Relaxed structures: Fm-3m SrO(100) on I4/mmm Sr4As2O(001)

9 cells of SrO(100) on 5 of Sr4As2O(001), with [01-1] along [2-10]; the film is strained by −0.9% and −0.9% in the plane and +0.7% along its normal. The learned potential PET-MAD placed the film on the substrate, for up to three pairs of terminations. DFT then relaxed up to 6 Å on each side of the interface, with the rest of the substrate held and the rest of the film rigid, and the same atoms of each slab alone.

The interface (30 As, 78 O and 123 Sr atoms), relaxed in r2SCAN+rVV10:
231
Lattice="4.8388 9.6777 0 -9.6777 4.8388 0 0 0 53.76" pbc="T T F"
Sr 0.001 0.007 6.829
Sr -4.838 4.846 6.829
Sr 0.001 4.846 6.829
Sr -4.838 9.684 6.829
Sr 0.001 9.684 6.829
As -2.423 2.415 7.362
As -7.262 7.254 7.362
As -2.423 7.254 7.362
As 2.415 7.254 7.362
As -2.423 12.093 7.362
O -4.839 4.838 9.433
O 0 4.838 9.433
O -4.839 9.676 9.433
O 0 9.676 9.433
O 4.839 9.676 9.433
Sr -4.842 2.42 9.562
Sr -0.003 2.42 9.562
Sr -7.26 4.838 9.559
Sr -2.421 4.838 9.559
Sr 2.418 4.838 9.559
Sr -4.842 7.259 9.562
Sr -0.003 7.259 9.562
Sr -2.421 9.677 9.559
Sr 2.418 9.677 9.559
Sr -4.841 12.098 9.562
As -2.419 2.419 11.818
As -7.258 7.258 11.818
As -2.419 7.258 11.818
As 2.419 7.258 11.818
As -2.419 12.097 11.818
Sr 0 0 12.428
Sr -4.839 4.839 12.428
Sr 0 4.839 12.428
Sr -4.839 9.678 12.428
Sr 0 9.678 12.428
Sr -2.419 2.419 14.93
Sr -7.258 7.258 14.93
Sr -2.419 7.258 14.93
Sr 2.419 7.258 14.93
Sr -2.419 12.097 14.93
As 0 0 15.54
As -4.839 4.839 15.54
As 0 4.839 15.54
As -4.839 9.678 15.54
As 0 9.678 15.54
Sr -4.839 2.419 17.754
O -2.419 2.419 17.754
Sr 0 2.419 17.754
Sr -7.258 4.839 17.754
Sr -2.419 4.839 17.754
Sr 2.419 4.839 17.754
O -7.258 7.258 17.754
Sr -4.839 7.258 17.754
O -2.419 7.258 17.754
Sr 0 7.258 17.754
O 2.419 7.258 17.754
Sr -2.419 9.678 17.754
Sr 2.419 9.678 17.754
Sr -4.839 12.097 17.754
O -2.419 12.097 17.754
As 0 0 19.969
As -4.839 4.839 19.969
As 0 4.839 19.969
As -4.839 9.678 19.969
As 0 9.678 19.969
Sr -2.419 2.419 20.579
Sr -7.258 7.258 20.579
Sr -2.419 7.258 20.579
Sr 2.419 7.258 20.579
Sr -2.419 12.097 20.579
Sr 0 0 23.081
Sr -4.839 4.839 23.081
Sr 0 4.839 23.081
Sr -4.839 9.678 23.081
Sr 0 9.678 23.081
As -2.419 2.419 23.691
As -7.258 7.258 23.691
As -2.419 7.258 23.691
As 2.419 7.258 23.691
As -2.419 12.097 23.691
Sr -7.225 4.876 25.795
Sr -2.458 9.643 25.803
Sr -4.874 12.133 25.796
Sr 0.035 12.061 25.803
Sr -0.042 2.414 25.902
O -9.649 4.849 25.893
O 0.001 4.84 25.918
Sr -2.421 4.885 25.896
Sr 0.047 7.264 25.896
Sr -7.25 9.636 25.901
O -4.846 9.706 25.893
O -4.83 4.809 25.997
O -0.03 9.672 25.989
Sr -4.839 7.267 26.196
Sr 2.428 9.681 26.195
As -2.421 12.105 27.986
As -2.389 2.453 28.197
As -2.383 7.23 28.193
As 2.387 7.232 28.192
As -7.283 7.292 28.196
Sr -0.004 4.847 28.635
Sr -4.767 4.328 28.674
Sr -9.1 4.912 28.738
Sr -0.523 9.615 28.681
Sr -4.902 10.268 28.742
O -4.885 3.437 31.238
O -8.271 4.818 31.212
O -0.007 4.856 31.155
O -1.43 9.732 31.238
O -4.81 11.114 31.212
Sr -2.418 12.112 31.204
Sr 0.817 2.446 31.375
Sr -2.428 4.031 31.367
Sr 2.402 5.687 31.373
Sr -0.84 7.276 31.364
Sr -5.737 5.826 31.471
Sr -3.957 8.722 31.481
Sr 3.85 8.812 31.475
Sr 0.955 10.594 31.475
O -1.521 1.567 31.68
O -3.304 6.367 31.676
O -6.395 8.188 31.676
O 1.497 8.152 31.672
Sr -4.869 3.287 33.946
Sr -8.115 4.84 33.946
Sr -1.582 9.716 33.945
Sr -4.829 11.272 33.947
O -2.431 12.119 33.91
Sr -1.595 1.641 34.05
O 0.817 2.457 33.983
O -2.411 4.034 33.985
Sr -0.011 4.86 33.971
O -5.728 5.654 33.983
O 2.392 5.687 33.983
Sr -3.23 6.441 34.049
O -0.837 7.26 33.983
Sr -6.467 8.114 34.048
Sr 1.571 8.081 34.047
O 4.034 8.82 33.982
O -3.973 8.904 33.984
O 0.784 10.575 33.986
O -1.623 1.634 36.58
Sr 0.797 2.44 36.58
O -4.849 3.247 36.58
Sr -2.429 4.053 36.58
O -8.075 4.86 36.58
O -0.01 4.86 36.58
Sr -5.655 5.666 36.58
Sr 2.41 5.666 36.58
O -3.236 6.473 36.58
Sr -0.816 7.279 36.58
O -6.462 8.086 36.58
O 1.603 8.086 36.58
Sr -4.042 8.892 36.58
Sr 4.022 8.892 36.58
O -1.623 9.698 36.58
Sr 0.797 10.505 36.58
O -4.849 11.312 36.58
Sr -2.429 12.118 36.58
Sr -1.623 1.634 39.173
O 0.797 2.44 39.173
Sr -4.849 3.247 39.173
O -2.429 4.053 39.173
Sr -8.075 4.86 39.173
Sr -0.01 4.86 39.173
O -5.655 5.666 39.173
O 2.41 5.666 39.173
Sr -3.236 6.473 39.173
O -0.816 7.279 39.173
Sr -6.462 8.086 39.173
Sr 1.603 8.086 39.173
O -4.042 8.892 39.173
O 4.022 8.892 39.173
Sr -1.623 9.698 39.173
O 0.797 10.505 39.173
Sr -4.849 11.312 39.173
O -2.429 12.118 39.173
O -1.623 1.634 41.767
Sr 0.797 2.44 41.767
O -4.849 3.247 41.767
Sr -2.429 4.053 41.767
O -8.075 4.86 41.767
O -0.01 4.86 41.767
Sr -5.655 5.666 41.767
Sr 2.41 5.666 41.767
O -3.236 6.473 41.767
Sr -0.816 7.279 41.767
O -6.462 8.086 41.767
O 1.603 8.086 41.767
Sr -4.042 8.892 41.767
Sr 4.022 8.892 41.767
O -1.623 9.698 41.767
Sr 0.797 10.505 41.767
O -4.849 11.312 41.767
Sr -2.429 12.118 41.767
Sr -1.622 1.636 44.359
O 0.796 2.44 44.356
Sr -4.848 3.249 44.359
O -2.43 4.053 44.356
Sr -8.074 4.862 44.359
Sr -0.009 4.862 44.359
O -5.656 5.666 44.356
O 2.409 5.666 44.356
Sr -3.235 6.475 44.359
O -0.817 7.279 44.356
Sr -6.461 8.088 44.359
Sr 1.604 8.088 44.359
O -4.043 8.892 44.356
O 4.022 8.892 44.356
Sr -1.622 9.701 44.359
O 0.796 10.505 44.356
Sr -4.848 11.314 44.359
O -2.43 12.118 44.356
O -1.622 1.628 46.85
O -4.848 3.241 46.85
O -8.073 4.854 46.85
O -0.009 4.854 46.85
O -3.235 6.467 46.85
O -6.461 8.08 46.85
O 1.604 8.08 46.85
O -1.622 9.693 46.85
O -4.848 11.306 46.85
Sr 0.796 2.44 46.926
Sr -2.43 4.053 46.926
Sr -5.655 5.666 46.926
Sr 2.409 5.666 46.926
Sr -0.817 7.279 46.926
Sr -4.042 8.892 46.926
Sr 4.022 8.892 46.926
Sr 0.796 10.505 46.926
Sr -2.43 12.118 46.926

The strained slab of Fm-3m SrO(100) alone (63 O and 63 Sr atoms), relaxed in r2SCAN+rVV10:
126
Lattice="4.8388 9.6777 0 -9.6777 4.8388 0 0 0 28.8" pbc="T T F"
O -1.62 1.636 6.727
Sr 0.799 2.444 6.666
O -4.846 3.249 6.727
Sr -2.427 4.057 6.666
O -8.072 4.862 6.727
O -0.007 4.862 6.727
Sr -5.653 5.67 6.666
Sr 2.412 5.67 6.666
O -3.233 6.475 6.727
Sr -0.814 7.283 6.666
O -6.458 8.088 6.727
O 1.606 8.088 6.727
Sr -4.04 8.896 6.666
Sr 4.025 8.896 6.666
O -1.62 9.701 6.727
Sr 0.799 10.509 6.666
O -4.846 11.314 6.727
Sr -2.427 12.122 6.666
Sr -1.62 1.638 9.225
O 0.799 2.444 9.199
Sr -4.846 3.251 9.225
O -2.426 4.057 9.199
Sr -8.072 4.864 9.225
Sr -0.007 4.864 9.225
O -5.652 5.67 9.199
O 2.412 5.67 9.199
Sr -3.233 6.477 9.225
O -0.814 7.283 9.199
Sr -6.459 8.09 9.225
Sr 1.606 8.09 9.225
O -4.039 8.896 9.199
O 4.025 8.896 9.199
Sr -1.62 9.703 9.225
O 0.799 10.509 9.199
Sr -4.846 11.316 9.225
O -2.426 12.122 9.199
O -1.62 1.638 11.807
Sr 0.8 2.445 11.807
O -4.846 3.251 11.807
Sr -2.426 4.058 11.807
O -8.072 4.864 11.807
O -0.007 4.864 11.807
Sr -5.652 5.671 11.807
Sr 2.413 5.671 11.807
O -3.233 6.477 11.807
Sr -0.813 7.284 11.807
O -6.459 8.09 11.807
O 1.606 8.09 11.807
Sr -4.039 8.896 11.807
Sr 4.025 8.897 11.807
O -1.62 9.703 11.807
Sr 0.8 10.509 11.807
O -4.846 11.316 11.807
Sr -2.426 12.122 11.807
Sr -1.62 1.638 14.4
O 0.8 2.445 14.4
Sr -4.846 3.251 14.4
O -2.426 4.058 14.4
Sr -8.072 4.864 14.4
Sr -0.007 4.864 14.4
O -5.652 5.671 14.4
O 2.413 5.671 14.4
Sr -3.233 6.477 14.4
O -0.813 7.284 14.4
Sr -6.459 8.09 14.4
Sr 1.606 8.09 14.4
O -4.039 8.896 14.4
O 4.025 8.897 14.4
Sr -1.62 9.703 14.4
O 0.8 10.509 14.4
Sr -4.846 11.316 14.4
O -2.426 12.122 14.4
O -1.62 1.638 16.993
Sr 0.8 2.445 16.993
O -4.846 3.251 16.993
Sr -2.426 4.058 16.993
O -8.072 4.864 16.993
O -0.007 4.864 16.993
Sr -5.652 5.671 16.993
Sr 2.413 5.671 16.993
O -3.233 6.477 16.993
Sr -0.813 7.284 16.993
O -6.459 8.09 16.993
O 1.606 8.09 16.993
Sr -4.039 8.896 16.993
Sr 4.025 8.897 16.993
O -1.62 9.703 16.993
Sr 0.8 10.509 16.993
O -4.846 11.316 16.993
Sr -2.426 12.122 16.993
Sr -1.619 1.641 19.586
O 0.799 2.445 19.583
Sr -4.845 3.253 19.586
O -2.427 4.058 19.583
Sr -8.071 4.866 19.586
Sr -0.006 4.866 19.586
O -5.653 5.671 19.583
O 2.412 5.671 19.583
Sr -3.232 6.479 19.586
O -0.814 7.284 19.583
Sr -6.458 8.092 19.586
Sr 1.607 8.092 19.586
O -4.04 8.897 19.583
O 4.025 8.897 19.583
Sr -1.619 9.705 19.586
O 0.799 10.51 19.583
Sr -4.845 11.318 19.586
O -2.427 12.123 19.583
O -1.619 1.633 22.077
O -4.845 3.246 22.077
O -8.07 4.859 22.077
O -0.006 4.859 22.077
O -3.232 6.471 22.077
O -6.458 8.085 22.077
O 1.607 8.085 22.077
O -1.619 9.697 22.077
O -4.845 11.31 22.077
Sr 0.799 2.445 22.153
Sr -2.426 4.058 22.153
Sr -5.652 5.671 22.153
Sr 2.412 5.671 22.153
Sr -0.814 7.284 22.153
Sr -4.039 8.897 22.153
Sr 4.025 8.897 22.153
Sr 0.799 10.51 22.153
Sr -2.427 12.123 22.153
